Relaxed structures: Ag on InGaP2(001)

The contact is strained to fit the semiconductor's face, in one or more orientations, and the learned potential PET-MAD chose the terminations. DFT then relaxed each cell, with the semiconductor's middle held.

A periodic cell with two interfaces (Ag58Ga16In20P32), relaxed in r2SCAN:
126
Lattice="8.0041 0 0 0 8.0041 0 0.0152 -0.0117 40.2342" pbc="T T T"
P 2.001 0 0
P 6.003 0 0
P 2.001 4.002 0
P 6.003 4.002 0
In 2.001 2.001 1.549
In 6.003 2.001 1.549
In 2.001 6.003 1.549
In 6.003 6.003 1.549
P 4.002 2.001 3.098
P 8.004 2.001 3.098
P 4.002 6.003 3.098
P 8.004 6.003 3.098
Ga 4.002 0 4.406
Ga 8.004 0 4.406
Ga 4.002 4.002 4.406
Ga 8.004 4.002 4.406
P 2.002 3.996 5.711
P 6.003 3.996 5.712
P 2.002 7.998 5.711
P 6.003 7.999 5.711
In 1.998 1.996 7.261
In 6 1.996 7.262
In 1.998 5.998 7.261
In 6 5.998 7.261
P 3.999 1.991 8.813
P 8.002 1.991 8.813
P 3.999 5.992 8.812
P 8.002 5.993 8.813
Ga 4.001 3.992 10.119
Ga 8.003 3.992 10.119
Ga 4.001 7.994 10.118
Ga 8.003 7.994 10.118
P 2 3.985 11.436
P 6.002 3.985 11.437
P 2 7.987 11.436
P 6.002 7.987 11.437
In 2.004 1.983 13.033
In 6.002 1.983 13.033
In 2.002 5.985 13.033
In 6.004 5.985 13.033
Ag 4.005 1.99 15.079
Ag 8.006 1.983 15.078
Ag 4.004 5.985 15.078
Ag 8.007 5.992 15.078
Ag 2.001 3.987 15.191
Ag 6.011 3.988 15.191
Ag 2.008 7.99 15.191
Ag 6.003 7.989 15.191
Ag 2.008 1.988 17.287
Ag 6.007 1.988 17.287
Ag 4.007 3.989 17.284
Ag 8.009 3.987 17.286
Ag 2.005 5.989 17.287
Ag 6.01 5.989 17.287
Ag 4.007 7.989 17.286
Ag 8.009 7.992 17.284
Ag 4.008 1.988 19.42
Ag 8.01 1.988 19.42
Ag 2.007 3.989 19.422
Ag 6.009 3.989 19.422
Ag 4.008 5.99 19.42
Ag 8.01 5.99 19.42
Ag 2.007 7.991 19.422
Ag 6.009 7.991 19.422
Ag 2.008 1.989 21.554
Ag 6.01 1.988 21.553
Ag 4.009 3.989 21.553
Ag 8.011 3.989 21.553
Ag 2.008 5.99 21.553
Ag 6.01 5.99 21.553
Ag 0.007 7.991 21.553
Ag 4.009 7.991 21.553
Ag 4.011 1.986 23.686
Ag 8.012 1.986 23.685
Ag 2.01 3.99 23.685
Ag 6.011 3.99 23.684
Ag 0.009 5.993 23.685
Ag 4.01 5.992 23.686
Ag 2.01 7.992 23.684
Ag 6.011 7.991 23.684
Ag 2.01 1.984 25.81
Ag 6.014 1.989 25.815
Ag 4.013 3.989 25.815
Ag 8.013 3.991 25.812
Ag 2.012 5.995 25.813
Ag 6.011 5.992 25.813
Ag 4.014 7.992 25.838
Ag 8.011 7.99 25.838
Ag 0.015 1.995 27.917
Ag 4.006 1.989 27.919
Ag 4.019 5.989 27.92
Ag 8.006 5.983 27.918
Ag 6.016 -0.007 28.004
Ag 2.012 3.996 28.008
Ag 6.01 3.983 28.042
Ag 2.008 7.986 27.998
Ag 0.033 3.989 29.999
Ag 3.983 3.989 30.001
In 2.015 1.636 30.241
In 6.017 1.658 30.235
In 2.012 6.338 30.241
In 6.015 6.322 30.232
P 0.013 1.967 31.872
P 4.018 1.967 31.872
P 4.017 6.019 31.87
P 8.014 6.019 31.87
Ga 0.015 -0.009 33.23
Ga 4.018 -0.009 33.23
Ga 0.021 3.994 33.199
Ga 4.023 3.994 33.199
P 2.021 3.991 34.501
P 6.024 3.99 34.502
P 2.017 7.992 34.52
P 6.019 7.992 34.521
In 2.016 1.989 36.07
In 6.018 1.989 36.07
In 2.016 5.991 36.07
In 6.018 5.991 36.07
P 0.015 1.989 37.619
P 4.017 1.989 37.619
P 0.015 5.991 37.619
P 4.017 5.991 37.619
Ga 0.015 -0.012 38.926
Ga 4.017 -0.012 38.926
Ga 0.015 3.99 38.926
Ga 4.017 3.99 38.926

A periodic cell with two interfaces (Ag72Ga20In25P40), relaxed in r2SCAN:
157
Lattice="4.002 8.0041 0 -8.0041 4.002 0 0.0779 -4.1839 40.4614" pbc="T T T"
P -6.003 4.002 0
P -2.001 4.002 0
P 2.001 4.002 0
P -2.001 8.004 0
P 2.001 8.004 0
In -2.001 2.001 1.549
In -6.003 6.003 1.549
In -2.001 6.003 1.549
In 2.001 6.003 1.549
In -2.001 10.005 1.549
P -4.002 2.001 3.098
P 0 2.001 3.098
P -4.002 6.003 3.098
P 0 6.003 3.098
P -4.002 10.005 3.098
Ga 0 0 4.406
Ga -4.002 4.002 4.406
Ga 0 4.002 4.406
Ga -4.002 8.004 4.406
Ga 0 8.004 4.406
P -6.003 3.998 5.708
P -1.999 3.996 5.713
P 2 3.994 5.707
P -2 8.003 5.707
P 1.999 8.004 5.712
In -2.001 1.997 7.272
In -6.004 5.997 7.261
In -1.999 6.001 7.254
In 1.997 5.995 7.251
In -1.997 10.001 7.258
P 0.01 1.945 8.816
P -4.01 2.037 8.816
P -3.998 6.014 8.808
P 0 5.993 8.802
P -4.006 9.973 8.799
Ga 0.016 -0.074 10.13
Ga -4.016 4.05 10.139
Ga -0.02 3.965 10.077
Ga -4.003 7.997 10.124
Ga 0.022 8.019 10.074
P -1.998 -0.006 11.405
P -2.002 3.971 11.408
P 1.976 3.964 11.442
P -1.97 8.026 11.44
P -6.006 3.984 11.472
In -1.56 5.955 12.938
In 1.403 1.946 13.016
In -5.452 2.019 13.043
In -1.973 1.975 13.026
In 1.618 6.027 12.968
Ag -4.006 7.843 13.379
Ag -0.814 0.225 15.223
Ag -3.626 0.703 15.155
Ag -0.344 2.995 15.184
Ag -3.191 3.454 15.232
Ag 0.007 5.859 15.249
Ag -6.007 3.854 15.292
Ag 2.832 5.471 15.393
Ag -2.813 6.22 15.392
Ag -5.543 6.641 15.449
Ag -2.428 9.048 15.43
Ag -1.986 1.838 17.402
Ag 1.186 4.255 17.45
Ag -1.577 4.609 17.402
Ag 1.6 7.078 17.413
Ag 0.809 1.438 17.469
Ag -4.784 2.231 17.473
Ag -7.597 2.682 17.49
Ag -4.381 4.991 17.486
Ag -1.162 7.438 17.452
Ag -3.988 7.848 17.538
Ag -0.793 0.247 19.606
Ag -3.58 0.631 19.604
Ag -0.387 3.042 19.595
Ag -3.174 3.426 19.601
Ag -5.987 3.838 19.638
Ag 2.802 5.452 19.605
Ag 0.013 5.838 19.594
Ag -2.773 6.225 19.598
Ag -5.593 6.637 19.609
Ag -2.38 9.041 19.618
Ag 1.223 4.234 21.749
Ag 0.416 -1.372 21.772
Ag -2.383 -0.964 21.76
Ag 0.814 1.436 21.76
Ag -1.982 1.834 21.759
Ag -4.781 2.235 21.761
Ag -1.583 4.631 21.755
Ag -4.383 5.04 21.765
Ag -1.187 7.439 21.751
Ag -3.985 7.836 21.759
Ag -0.775 0.235 23.924
Ag -3.571 0.642 23.918
Ag -6.37 1.046 23.92
Ag 2.407 2.618 23.921
Ag -0.391 3.022 23.917
Ag -3.187 3.429 23.919
Ag -5.984 3.835 23.927
Ag 2.82 5.438 23.911
Ag 0.02 5.833 23.884
Ag -2.781 6.228 23.904
Ag 1.174 4.218 26.045
Ag -1.135 7.437 26.043
Ag -3.978 7.829 25.993
Ag 0.433 -1.348 26.08
Ag -2.379 -0.97 26.059
Ag 0.789 1.415 26.129
Ag -1.978 1.828 26.128
Ag -4.746 2.242 26.12
Ag -1.584 4.626 26.06
Ag -4.387 5.004 26.081
Ag -6.354 1.008 28.144
Ag 2.4 2.646 28.147
Ag 2.822 5.382 28.09
Ag -2.773 6.271 28.102
Ag -3.592 0.644 28.305
Ag -0.364 3.014 28.311
Ag -5.972 3.825 28.291
Ag 0.03 5.832 28.251
Ag -0.831 0.178 28.362
Ag -3.117 3.464 28.377
Ag -3.977 7.834 30.16
In -1.964 -1.6 30.519
In -1.928 1.809 30.516
In -1.887 5.257 30.506
In 2.049 1.403 30.597
In -5.891 2.23 30.592
P 0.047 -2.155 32.109
P -3.913 1.816 32.141
P 0.064 1.82 32.138
P -3.888 5.789 32.108
P 0.075 5.823 32.076
Ga -3.982 -0.196 33.418
Ga 0.135 3.834 33.414
Ga -3.923 7.822 33.424
Ga 0.049 -0.159 33.476
Ga -3.895 3.798 33.478
P -5.946 -0.18 34.747
P -1.969 -0.189 34.743
P -5.925 3.82 34.749
P -1.876 3.827 34.743
P 2.099 3.817 34.745
In -1.923 -2.183 36.297
In -5.925 1.819 36.297
In -1.923 1.819 36.297
In 2.079 1.819 36.297
In -1.923 5.821 36.297
P 0.078 -2.183 37.846
P -3.924 1.819 37.846
P 0.078 1.819 37.846
P -3.924 5.821 37.846
P 0.078 5.821 37.846
Ga -3.924 -0.182 39.154
Ga 0.078 -0.182 39.154
Ga -3.924 3.82 39.154
Ga 0.078 3.82 39.154
Ga -3.924 7.822 39.154

A periodic cell with two interfaces (Ag65Ga20In25P40), relaxed in r2SCAN:
150
Lattice="4.002 8.0041 0 -8.0041 4.002 0 0.7772 1.9039 39.5216" pbc="T T T"
P -6.003 4.002 0
P -2.001 4.002 0
P 2.001 4.002 0
P -2.001 8.004 0
P 2.001 8.004 0
In -2.001 2.001 1.549
In -6.003 6.003 1.549
In -2.001 6.003 1.549
In 2.001 6.003 1.549
In -2.001 10.005 1.549
P 0 2.001 3.098
P -4.002 6.003 3.098
P 0 6.003 3.098
P -4.002 10.005 3.098
P 0 10.005 3.098
Ga -4.002 4.002 4.406
Ga 0 4.002 4.406
Ga -4.002 8.004 4.406
Ga 0 8.004 4.406
Ga -4.002 12.006 4.406
P -6.002 3.997 5.713
P -2.001 3.998 5.709
P -6.005 8.008 5.712
P -2 8.009 5.712
P 2.002 7.989 5.713
In -2.008 1.99 7.252
In -5.995 6.004 7.254
In -1.988 6.003 7.253
In 2.004 5.995 7.284
In -2.01 10.006 7.276
P 0 1.972 8.787
P -3.99 6.035 8.795
P -0.006 5.989 8.823
P -4.002 9.986 8.845
P 0.003 10.01 8.808
Ga -3.973 4.041 10.074
Ga -0.006 3.951 10.095
Ga -0.053 8.007 10.112
Ga -4.023 12.002 10.123
Ga -3.96 7.989 10.172
P -5.979 4.009 11.39
P -1.997 4 11.396
P -6.002 7.965 11.417
P 1.953 7.973 11.443
P -1.974 8.027 11.522
In -2.53 2.054 12.97
In -6.043 5.983 13.025
In -1.53 5.956 12.999
In 1.703 5.873 13.062
In -1.839 10.108 13.102
Ag 3.62 8.05 13.565
Ag -3.895 3.202 15.214
Ag 0.04 4.817 15.212
Ag -3.878 9.893 15.229
Ag -5.26 7.342 15.342
Ag -1.123 2.072 15.389
Ag -6.466 4.692 15.438
Ag -2.722 5.974 15.425
Ag 1.479 7.379 15.435
Ag -1.256 8.568 15.397
Ag -1.902 3.998 17.3
Ag 2.113 5.322 17.307
Ag 3.492 7.996 17.338
Ag 0.782 9.333 17.343
Ag -1.893 10.645 17.318
Ag 0.764 2.741 17.354
Ag -4.559 5.276 17.388
Ag -0.573 6.669 17.36
Ag -3.276 8.004 17.354
Ag -1.228 2.003 19.323
Ag -3.884 3.3 19.323
Ag -6.569 4.673 19.315
Ag 0.091 4.689 19.323
Ag -2.568 5.998 19.326
Ag -5.239 7.326 19.34
Ag 1.46 7.325 19.304
Ag -1.243 8.669 19.329
Ag -3.899 10.004 19.317
Ag 0.764 2.668 21.299
Ag -1.906 3.996 21.311
Ag -4.557 5.322 21.304
Ag 2.095 5.33 21.301
Ag -0.55 6.683 21.302
Ag -3.237 7.995 21.309
Ag 3.44 8.004 21.309
Ag 0.774 9.324 21.299
Ag -1.906 10.67 21.297
Ag -1.234 1.994 23.294
Ag -3.916 3.321 23.293
Ag -6.567 4.661 23.282
Ag 0.097 4.655 23.28
Ag -2.538 6.019 23.274
Ag -5.234 7.327 23.285
Ag 1.443 7.347 23.3
Ag -1.24 8.679 23.296
Ag -3.924 9.989 23.273
Ag -4.513 5.339 25.219
Ag 2.095 5.318 25.247
Ag 0.755 2.621 25.261
Ag -1.884 4.001 25.286
Ag -0.57 6.679 25.253
Ag -3.242 7.991 25.307
Ag 3.435 8.006 25.309
Ag 0.772 9.382 25.28
Ag -1.995 10.661 25.258
Ag 0.193 4.632 27.214
Ag -5.212 7.172 27.192
Ag 1.374 7.361 27.18
Ag -1.321 8.772 27.217
Ag 0.069 11.44 27.165
Ag -2.584 12.649 27.267
Ag -2.424 5.997 27.404
Ag -4.075 9.923 27.401
Ag 2.865 10.019 27.382
Ag 0.699 9.521 29.044
In -1.318 4.036 29.513
In 2.898 7.629 29.541
In -1.299 7.406 29.643
In -5.207 8.38 29.624
In -1.215 11.887 29.58
P 0.742 3.931 31.116
P -3.235 3.923 31.215
P -3.244 7.908 31.219
P 0.798 7.854 31.168
P -3.198 11.909 31.193
Ga 0.778 1.938 32.452
Ga -3.268 5.925 32.536
Ga 0.767 5.856 32.514
Ga -3.19 9.907 32.517
Ga 0.783 9.883 32.491
P -5.261 5.908 33.816
P -1.239 5.909 33.812
P 2.786 5.903 33.803
P -1.202 9.908 33.817
P 2.789 9.908 33.789
In -1.224 3.905 35.357
In -5.226 7.907 35.357
In -1.224 7.907 35.357
In 2.778 7.907 35.357
In -1.224 11.909 35.357
P -3.225 3.905 36.906
P 0.777 3.905 36.906
P -3.225 7.907 36.906
P 0.777 7.907 36.906
P -3.225 11.909 36.906
Ga 0.777 1.904 38.214
Ga -3.225 5.906 38.214
Ga 0.777 5.906 38.214
Ga -3.225 9.908 38.214
Ga 0.777 9.908 38.214

A periodic cell with two interfaces (Ag34Ga12In15P25), relaxed in r2SCAN:
86
Lattice="4.002 4.002 0 -8.0041 4.002 0 -0.0096 2.3979 37.4904" pbc="T T T"
P -6.003 4.002 0
P -2.001 4.002 0
P 2.001 4.002 0
In -2.001 2.001 1.549
In -6.003 6.003 1.549
In -2.001 6.003 1.549
P 0 2.001 3.098
P -4.002 6.003 3.098
P 0 6.003 3.098
Ga -4.002 4.002 4.406
Ga 0 4.002 4.406
Ga -4.002 8.004 4.406
P -6 4.002 5.717
P -2.006 3.998 5.706
P 2.001 3.998 5.709
In -2.008 1.998 7.256
In -5.996 6.006 7.271
In -2.012 5.993 7.256
P -0.009 2.004 8.804
P -3.995 6.017 8.826
P -0.009 5.962 8.806
Ga -4.028 3.97 10.069
Ga 0.015 3.975 10.149
Ga -3.999 8.038 10.138
P -2.052 3.97 11.381
P -5.979 4.111 11.435
P 2.022 3.96 11.482
In -2.25 6.024 12.835
In -1.979 2.024 12.995
In -5.613 6.062 13.245
Ag -3.772 8.464 14.118
P -0.226 5.671 14.408
Ag -0.216 3.041 15.087
Ag -3.52 5.915 15.336
Ag -5.321 3.812 15.429
Ag 1.895 4.91 15.629
Ag -2.864 3.385 16.826
Ag -5.868 6.326 16.831
Ag -0.842 5.308 16.878
Ag -3.787 8.325 16.959
Ag -0.379 2.814 18.212
Ag -3.34 5.809 18.249
Ag -1.336 7.82 18.32
Ag 1.641 4.805 18.385
Ag -2.857 3.29 19.738
Ag -0.857 5.311 19.724
Ag -5.864 6.3 19.738
Ag -3.859 8.301 19.777
Ag -0.361 2.802 21.136
Ag 1.649 4.8 21.247
Ag -3.353 5.787 21.155
Ag -1.362 7.809 21.197
Ag -2.881 3.304 22.638
Ag -0.858 5.321 22.591
Ag -5.849 6.294 22.647
Ag -3.853 8.289 22.612
Ag -0.366 2.806 23.967
Ag -3.356 5.802 24.075
Ag -1.335 7.823 24.137
Ag 1.644 4.772 24.172
Ag -0.854 5.362 25.393
Ag -3.861 8.304 25.415
Ag -2.813 3.272 25.529
Ag -5.81 6.239 25.592
Ag -0.332 2.804 26.797
In 2.031 4.471 27.434
In -1.944 7.982 27.472
In -2.076 4.963 27.792
P 0.056 4.388 29.144
P -3.983 8.377 29.108
P -4.08 4.415 29.185
Ga 0.021 2.366 30.44
Ga -4.062 6.423 30.483
Ga 0.034 6.413 30.481
P -6.029 6.401 31.799
P -2.01 6.396 31.755
P 2.027 6.4 31.77
In -2.011 4.399 33.326
In 1.991 4.399 33.326
In -2.011 8.401 33.326
P -4.012 4.399 34.875
P -0.01 4.399 34.875
P -4.012 8.401 34.875
Ga -0.01 2.398 36.183
Ga -4.012 6.4 36.183
Ga -0.01 6.4 36.183
